Relaxed structures: Sr2AlTaO6

In Sr2AlTaO6, one Ta atom in 4 was replaced by Mn or Te. All runs used one cell of 40 atoms, in which the atoms and the lattice relaxed.

Mn substituting for Ta in Sr2AlTaO6 (Fm-3m), 1 in 4, spin-polarized, relaxed in r2SCAN (VASP):
{"group": "Pm-3m", "cell": {"a": 7.751}, "sites": [["Al", "1a", 0, 0, 0], ["Al", "3c", 0, 0.5, 0.5], ["Mn", "1b", 0.5, 0.5, 0.5], ["O", "6e", 0, 0, 0.2459], ["O", "6f", 0.2523, 0.5, 0.5], ["O", "12h", 0, 0.2561, 0.5], ["Sr", "8g", 0.2558, 0.2558, 0.2558], ["Ta", "3d", 0, 0, 0.5]]}

Mn substituting for Ta in Sr2AlTaO6 (Fm-3m), 1 in 4, spin-polarized, relaxed in PBEsol (VASP):
{"group": "Pm-3m", "cell": {"a": 7.727}, "sites": [["Al", "1a", 0, 0, 0], ["Al", "3c", 0, 0.5, 0.5], ["Mn", "1b", 0.5, 0.5, 0.5], ["O", "6e", 0, 0, 0.246], ["O", "6f", 0.2549, 0.5, 0.5], ["O", "12h", 0, 0.2565, 0.5], ["Sr", "8g", 0.2555, 0.2555, 0.2555], ["Ta", "3d", 0, 0, 0.5]]}

Te substituting for Ta in Sr2AlTaO6 (Fm-3m), 1 in 4, spin-polarized, relaxed in r2SCAN (VASP):
{"group": "Pm-3m", "cell": {"a": 7.816}, "sites": [["Al", "1a", 0, 0, 0], ["Al", "3c", 0, 0.5, 0.5], ["O", "6e", 0, 0, 0.2455], ["O", "6f", 0.2419, 0.5, 0.5], ["O", "12h", 0, 0.2542, 0.5], ["Sr", "8g", 0.2495, 0.2495, 0.2495], ["Ta", "3d", 0, 0, 0.5], ["Te", "1b", 0.5, 0.5, 0.5]]}

Te substituting for Ta in Sr2AlTaO6 (Fm-3m), 1 in 4, spin-polarized, relaxed in PBEsol (VASP):
{"group": "Pm-3m", "cell": {"a": 7.803}, "sites": [["Al", "1a", 0, 0, 0], ["Al", "3c", 0, 0.5, 0.5], ["O", "6e", 0, 0, 0.2455], ["O", "6f", 0.2415, 0.5, 0.5], ["O", "12h", 0, 0.2542, 0.5], ["Sr", "8g", 0.2493, 0.2493, 0.2493], ["Ta", "3d", 0, 0, 0.5], ["Te", "1b", 0.5, 0.5, 0.5]]}
